Relaxed structures from a DFT study of a free-standing 0.68 nm thick (110) film of WSi2 (I4/mmm); 3 atomic layers, with 5.6 N atoms/nm² adsorbed in an ordered layer on the top face

They can include metastable forms, forms that only their symmetry keeps from distorting, and reference structures, such as a clean host or a free molecule. Many lattices were held, and may come from another functional.

A film (1 N, 6 Si and 3 W atoms), relaxed in PBEsol:
10
Lattice="4.5148 0 0 2.227 3.9273 0 0 0 19.5" pbc="T T F"
Si 2.298 1.336 7.387
Si 4.472 2.602 7.387
W 0.014 0.005 7.566
Si 1.134 0.657 9.672
Si 5.632 3.278 9.672
W 3.383 1.967 9.778
Si 2.263 1.32 11.98
Si 4.495 2.62 11.979
W 0.008 0.004 12.183
N 4.499 0.004 13.932

A film (1 N, 6 Si and 3 W atoms), relaxed in PBEsol:
10
Lattice="4.5148 0 0 2.227 3.9273 0 0 0 19.5" pbc="T T F"
Si 2.238 1.238 7.499
Si 4.407 2.505 7.5
W 2.18 3.835 7.674
Si 1.075 0.56 9.796
W 3.323 1.871 9.849
Si 5.574 3.184 9.796
W 2.186 3.838 11.98
Si 2.326 1.118 12.066
Si 4.337 2.635 12.053
N 1.049 1.844 12.995

A film (1 N, 6 Si and 3 W atoms), relaxed in PBEsol:
10
Lattice="4.5148 0 0 2.227 3.9273 0 0 0 19.5" pbc="T T F"
Si 2.187 1.248 7.461
Si 4.36 2.514 7.461
W 6.647 3.84 7.62
Si 1.019 0.597 9.755
W 3.261 1.903 9.819
Si 5.503 3.209 9.755
W 2.2 3.724 11.919
Si 2.256 1.085 12.188
Si 4.468 2.374 12.188
N 2.949 2.438 13.24

A film (1 N, 6 Si and 3 W atoms), relaxed in r2SCAN:
10
Lattice="4.5148 0 0 2.227 3.9273 0 0 0 19.5" pbc="T T F"
Si 2.203 1.23 7.459
Si 4.368 2.491 7.459
W 6.66 3.818 7.616
Si 1.026 0.581 9.757
W 3.269 1.889 9.803
Si 5.514 3.195 9.757
W 2.182 3.755 11.934
Si 2.243 1.12 12.187
Si 4.444 2.402 12.187
N 2.942 2.451 13.247
